Crystal record: Li2YTe2F (Cmmm)

This crystal was modelled from Na2YSe2F (Cmmm; itself a randomly generated crystal) by replacing Se by Te, then replacing Na by Li.

We optimised the atoms and lattice with plane-wave PBEsol in VASP, keeping the symmetry. We then ran MS2 (VASP) on the result. For comparison we relaxed it with the machine-learned potential PET-MAD-S 1.6.

Computing times, on virtual CPUs of a shared server
Method | k-points | Work | Runs | Total CPU time
PBEsol (VASP) | 6×6×9 | 6 cells of 6 atoms, relaxed | 46 | 2.2 h
MS2 (VASP) | 6×6×9 | 6 cells of 6 atoms, fixed geometry | 20 | 3.5 h
PET-MAD-S 1.6 | n/a | 6 cells of 6 atoms, relaxed, some with phonons and elastic constants | 112 | 0.9 min
This crystal was computed as one of a series. A total includes any relaxation, mostly from another method's geometry, and further runs for band edges, spin states, other properties or references, whose cells and meshes can differ.

A machine-learned potential finds that this structure, once disturbed, distorts and gains at least 86 meV per atom. Spin-orbit coupling is left out of the properties listed below, though the crystal holds Te.

{"space_group": "Cmmm (No. 65)", "abc_angstrom": [7.916, 9.174, 4.319], "angles": [90, 90, 90], "sites": [["F", "2c", 0, 0.5, 0.5], ["Li", "4j", 0, 0.2071, 0.5], ["Te", "4e", 0.25, 0.25, 0], ["Y", "2b", 0, 0.5, 0]]}

Li has 1 F at 2.69 and 4 Te at 2.96 Å; Y has 2 F at 2.16 and 4 Te at 3.03 Å.

At 0 K, PET-MAD-S 1.6 finds it unstable, with imaginary vibration at the zone centre (down to 110i cm⁻¹).

Band gap (eV): PBEsol gives 0.40, MS2 gives 0.73
Formation energy (eV/atom): PBEsol gives −1.660, PET-MAD-S 1.6 gives −1.894
Volume per atom (Å³): PBEsol gives 26.14, PET-MAD-S 1.6 gives 26.84
Bulk modulus (GPa): PET-MAD-S 1.6 gives 43
Harmonic-mean electron mass (m_e): PBEsol gives 0.317, MS2 gives 0.341
Harmonic-mean hole mass (m_e): PBEsol gives 0.45, MS2 gives 0.47

In PBEsol the gap is indirect; the valence edge is mainly Te p; the conduction edge is mainly Y d.